Relaxed surfaces of SrCdMgP2 (P21/c)

Miller indices refer to the conventional cell with roughly a = 7.2 Å, b = 8.6 Å, c = 7.4 Å, beta = 90.1°. A slab's termination, or an adsorbate's site, needn't be the most stable one. Unless it was free, the lattice is the bulk crystal's, which may come from another functional.

A (102) slab (16 Cd, 16 Mg, 32 P and 16 Sr atoms), relaxed in PBEsol:
80
Lattice="8.5736 0 0 0 16.1619 0 0 0 27.2913" pbc="T T F"
Mg 5.396 4.382 8.019
Mg 7.465 12.463 8.019
Cd 1.046 4.324 8.123
Cd 3.241 12.405 8.123
P 7.466 3.02 8.401
P 3.259 3.074 8.379
P 5.395 11.101 8.401
P 1.028 11.155 8.379
Sr 5.357 0.801 8.709
Sr 1.078 0.871 8.695
Sr 7.503 8.882 8.709
Sr 3.209 8.952 8.695
P 5.325 6.732 8.905
P 1.102 6.756 8.928
P 3.184 14.837 8.928
P 7.535 14.813 8.905
Mg 3.218 5.493 9.723
Mg 1.069 13.574 9.723
Cd 7.487 5.577 9.789
Cd 5.373 13.658 9.789
Cd 3.236 2.643 10.965
Mg 7.472 2.701 10.99
Cd 1.051 10.724 10.965
Mg 5.389 10.782 10.99
P 1.035 1.401 11.695
P 5.392 1.354 11.731
P 7.468 9.435 11.731
P 3.252 9.482 11.695
Sr 5.353 7.205 11.994
Sr 1.078 7.267 11.988
Sr 3.209 15.348 11.988
Sr 7.507 15.286 11.994
P 3.184 5.036 12.266
P 7.539 4.989 12.306
P 1.103 13.117 12.266
P 5.322 13.07 12.306
Mg 1.102 3.702 12.985
Cd 5.341 3.768 13.016
Mg 3.185 11.783 12.985
Cd 7.519 11.848 13.016
Cd 1.054 0.905 14.275
Mg 5.389 0.97 14.307
Cd 3.232 8.986 14.275
Mg 7.472 9.051 14.307
P 5.389 7.718 15.025
P 1.035 7.765 14.986
P 3.252 15.846 14.986
P 7.471 15.798 15.025
Sr 3.22 5.548 15.297
Sr 7.496 5.486 15.303
Sr 1.066 13.629 15.297
Sr 5.364 13.567 15.303
P 1.106 3.318 15.56
P 5.322 3.271 15.596
P 3.181 11.399 15.56
P 7.538 11.352 15.596
Mg 3.185 1.971 16.301
Cd 7.522 2.029 16.327
Mg 1.102 10.052 16.301
Cd 5.338 10.11 16.327
Cd 1.086 7.176 17.503
Cd 3.2 15.257 17.503
Mg 5.356 7.26 17.568
Mg 7.505 15.341 17.568
P 3.249 6.021 18.387
P 7.471 5.998 18.364
P 1.038 14.102 18.387
P 5.389 14.078 18.364
Sr 5.365 3.801 18.596
Sr 1.071 3.871 18.582
Sr 7.496 11.882 18.596
Sr 3.216 11.952 18.582
P 7.546 1.598 18.913
P 3.179 1.652 18.891
P 1.108 9.733 18.891
P 5.314 9.679 18.913
Cd 5.333 0.348 19.168
Cd 7.527 8.429 19.168
Mg 1.109 0.29 19.273
Mg 3.178 8.371 19.273

A (100) slab (8 Cd, 8 Mg, 16 P and 8 Sr atoms), relaxed in PBEsol:
40
Lattice="7.4284 0 0 0 8.5736 0 0 0 27.9456" pbc="T T F"
Mg 0.621 1.081 7.83
Mg 4.335 3.206 7.83
Cd 0.619 5.348 7.978
Cd 4.333 7.513 7.978
P 3.073 1.106 8.458
P 6.787 3.181 8.458
P 3.115 5.327 8.468
P 6.829 7.533 8.468
Sr 5.561 1.089 10.41
Sr 1.847 3.198 10.41
Sr 5.58 5.343 10.37
Sr 1.866 7.518 10.37
P 0.641 5.389 12.211
P 4.355 7.472 12.211
P 0.598 1.037 12.251
P 4.312 3.25 12.251
Cd 3.099 1.056 13.007
Cd 6.813 3.231 13.007
Mg 3.086 5.385 13.058
Mg 6.8 7.475 13.058
Mg 0.634 1.099 14.888
Mg 4.348 3.188 14.888
Cd 0.621 5.343 14.939
Cd 4.335 7.518 14.939
P 3.08 1.102 15.734
P 6.794 3.185 15.734
P 3.122 5.324 15.695
P 6.836 7.536 15.695
Sr 5.587 5.376 17.535
Sr 1.873 7.485 17.535
Sr 5.569 1.056 17.575
Sr 1.855 3.231 17.575
P 0.606 1.04 19.478
P 4.32 3.247 19.478
P 0.648 5.392 19.487
P 4.362 7.468 19.487
Cd 3.101 1.061 19.968
Cd 6.815 3.226 19.968
Mg 3.1 5.368 20.115
Mg 6.814 7.492 20.115
